Relaxed point defects in Mn5Pd2 (Immm)

Each is one defect in a periodic cell, named by the atoms that it adds and removes. Nearby atoms may have rearranged, and its site needn't be the most stable one. Unless it was free, the lattice is the bulk crystal's, which may come from another functional.

One Mn vacancy (Mn79Pd32, net moment 4.7 μB), relaxed in r2SCAN:
111
Lattice="5.8927 -7.0633 0 11.7854 0 0 23.5709 0 19.8471" pbc="T T T"
Mn 2.946 -3.532 0
Mn 5.893 -3.517 0
Mn 8.839 -3.532 0
Mn 11.785 -3.547 0
Mn 2.986 0 0
Mn 5.893 0 0
Mn 8.799 0 0
Mn 7.342 -5.335 1.426
Mn 10.308 -5.307 1.44
Mn 13.262 -5.307 1.44
Mn 16.229 -5.335 1.426
Mn 4.416 -1.756 1.44
Mn 7.37 -1.756 1.44
Mn 10.336 -1.728 1.426
Mn 13.235 -1.728 1.426
Pd 8.839 -3.532 2.823
Pd 11.785 -3.532 2.834
Pd 14.732 -3.532 2.823
Pd 17.678 -3.531 2.834
Pd 5.893 0 2.846
Pd 8.852 0 2.844
Pd 14.719 0 2.844
Pd 11.785 0 2.912
Mn 10.312 -5.295 4.261
Mn 13.258 -5.295 4.261
Mn 16.197 -5.278 4.266
Mn 19.159 -5.278 4.266
Mn 7.366 -1.769 4.261
Mn 10.305 -1.785 4.266
Mn 13.266 -1.785 4.266
Mn 16.205 -1.769 4.261
Mn 11.785 -3.537 5.667
Mn 14.732 -3.532 5.666
Mn 17.678 -3.526 5.667
Mn 20.625 -3.532 5.666
Mn 8.839 0 5.662
Mn 11.785 0 5.687
Mn 14.732 0 5.662
Mn 17.678 0 5.66
Pd 13.26 -5.299 7.083
Pd 16.203 -5.296 7.087
Pd 19.153 -5.296 7.087
Pd 22.097 -5.299 7.083
Pd 10.311 -1.768 7.087
Pd 13.26 -1.768 7.087
Pd 16.204 -1.764 7.083
Pd 19.152 -1.764 7.083
Mn 14.732 -3.532 8.485
Mn 17.678 -3.529 8.485
Mn 20.625 -3.532 8.485
Mn 23.571 -3.534 8.485
Mn 11.785 0 8.489
Mn 14.731 0 8.485
Mn 17.678 0 8.484
Mn 20.625 0 8.485
Mn 16.205 -5.296 9.924
Mn 19.151 -5.296 9.924
Mn 22.098 -5.298 9.924
Mn 25.044 -5.298 9.924
Mn 16.205 -1.766 9.924
Mn 19.151 -1.766 9.924
Mn 22.098 -1.767 9.924
Mn 25.044 -1.767 9.924
Mn 17.678 -3.529 11.362
Mn 20.625 -3.532 11.362
Mn 23.571 -3.534 11.362
Mn 26.517 -3.532 11.362
Mn 14.731 0 11.362
Mn 17.678 0 11.363
Mn 20.625 0 11.362
Mn 23.571 0 11.358
Pd 22.097 -5.299 12.765
Pd 25.045 -5.299 12.765
Pd 27.989 -5.296 12.76
Pd 30.938 -5.296 12.76
Pd 19.152 -1.764 12.765
Pd 22.096 -1.768 12.76
Pd 25.046 -1.768 12.76
Pd 27.989 -1.764 12.765
Mn 20.625 -3.532 14.181
Mn 23.571 -3.537 14.18
Mn 26.517 -3.532 14.181
Mn 29.464 -3.526 14.18
Mn 17.678 0 14.187
Mn 20.625 0 14.185
Mn 23.571 0 14.16
Mn 26.517 0 14.185
Mn 25.044 -5.295 15.586
Mn 27.983 -5.278 15.581
Mn 30.944 -5.278 15.581
Mn 33.883 -5.295 15.586
Mn 22.09 -1.785 15.581
Mn 25.052 -1.785 15.581
Mn 27.991 -1.769 15.586
Mn 30.937 -1.769 15.586
Pd 23.571 0 16.935
Pd 23.571 -3.532 17.013
Pd 26.517 -3.532 17.024
Pd 29.464 -3.531 17.013
Pd 32.41 -3.532 17.024
Pd 20.637 0 17.003
Pd 26.505 0 17.003
Pd 29.464 0 17.001
Mn 28.014 -5.335 18.421
Mn 30.913 -5.335 18.421
Mn 33.879 -5.307 18.407
Mn 36.833 -5.307 18.407
Mn 27.987 -1.756 18.407
Mn 30.941 -1.756 18.407
Mn 25.02 -1.728 18.421
Mn 33.907 -1.728 18.421

One Pd vacancy (Mn80Pd31, net moment 0.1 μB), relaxed in r2SCAN:
111
Lattice="5.8927 -7.0633 0 11.7854 0 0 23.5709 0 19.8471" pbc="T T T"
Mn 5.893 -3.562 0.018
Mn 8.839 -3.532 0.018
Mn 11.785 -3.501 0.018
Mn 14.732 -3.532 0.018
Mn 2.963 0 0.007
Mn 5.893 0 0.012
Mn 8.822 0 0.007
Mn 10.323 -5.283 1.443
Mn 13.248 -5.283 1.443
Mn 4.43 -1.78 1.443
Mn 7.355 -1.78 1.443
Mn 7.354 -5.383 1.478
Mn 16.217 -5.383 1.478
Mn 10.324 -1.68 1.478
Mn 13.247 -1.68 1.478
Pd 17.678 -3.574 2.84
Pd 8.839 -3.532 2.841
Pd 11.785 -3.49 2.84
Pd 14.732 -3.532 2.841
Pd 5.893 0 2.839
Pd 8.78 0 2.843
Pd 14.791 0 2.843
Mn 16.217 -5.375 4.23
Mn 19.139 -5.375 4.23
Mn 10.324 -1.689 4.23
Mn 13.246 -1.689 4.23
Mn 10.323 -5.286 4.257
Mn 13.248 -5.286 4.257
Mn 7.355 -1.777 4.257
Mn 16.216 -1.777 4.257
Mn 17.678 -3.56 5.643
Mn 11.785 -3.503 5.643
Mn 14.732 -3.532 5.641
Mn 20.625 -3.532 5.641
Mn 8.824 0 5.658
Mn 11.785 0 5.69
Mn 14.747 0 5.658
Mn 17.678 0 5.657
Pd 13.253 -5.286 7.073
Pd 16.198 -5.298 7.077
Pd 19.159 -5.298 7.077
Pd 22.103 -5.286 7.073
Pd 10.305 -1.765 7.077
Pd 13.266 -1.765 7.077
Pd 16.211 -1.777 7.073
Pd 19.146 -1.777 7.073
Mn 14.732 -3.532 8.481
Mn 17.678 -3.54 8.481
Mn 20.625 -3.532 8.481
Mn 23.571 -3.523 8.481
Mn 11.785 0 8.487
Mn 14.74 0 8.478
Mn 17.678 0 8.474
Mn 20.616 0 8.478
Mn 19.154 -5.302 9.921
Mn 22.1 -5.295 9.92
Mn 25.042 -5.295 9.92
Mn 27.988 -5.302 9.921
Mn 13.261 -1.762 9.921
Mn 16.207 -1.768 9.92
Mn 19.149 -1.768 9.92
Mn 22.095 -1.762 9.921
Mn 17.678 -3.536 11.362
Mn 20.625 -3.532 11.361
Mn 23.571 -3.527 11.362
Mn 26.517 -3.532 11.361
Mn 14.736 0 11.363
Mn 17.678 0 11.361
Mn 20.62 0 11.363
Mn 23.571 0 11.363
Pd 22.1 -5.295 12.766
Pd 25.042 -5.295 12.766
Pd 27.987 -5.299 12.766
Pd 30.94 -5.299 12.766
Pd 19.149 -1.768 12.766
Pd 22.094 -1.765 12.766
Pd 25.047 -1.765 12.766
Pd 27.993 -1.768 12.766
Mn 20.625 -3.532 14.188
Mn 23.571 -3.525 14.188
Mn 26.517 -3.532 14.188
Mn 29.464 -3.538 14.188
Mn 17.678 0 14.187
Mn 20.621 0 14.188
Mn 23.571 0 14.182
Mn 26.521 0 14.188
Mn 25.041 -5.293 15.59
Mn 27.987 -5.301 15.588
Mn 30.94 -5.301 15.588
Mn 33.886 -5.293 15.59
Mn 22.094 -1.762 15.588
Mn 25.048 -1.762 15.588
Mn 27.993 -1.77 15.59
Mn 30.934 -1.77 15.59
Pd 23.571 -3.521 17.014
Pd 26.517 -3.532 17.013
Pd 29.464 -3.543 17.014
Pd 32.41 -3.532 17.013
Pd 20.614 0 17.012
Pd 23.571 0 17.006
Pd 26.527 0 17.012
Pd 29.464 0 17.011
Mn 27.984 -5.303 18.417
Mn 30.943 -5.303 18.417
Mn 33.89 -5.29 18.416
Mn 36.823 -5.29 18.416
Mn 25.051 -1.76 18.417
Mn 27.997 -1.774 18.416
Mn 30.93 -1.774 18.416
Mn 33.877 -1.76 18.417
Mn 23.571 0 19.794
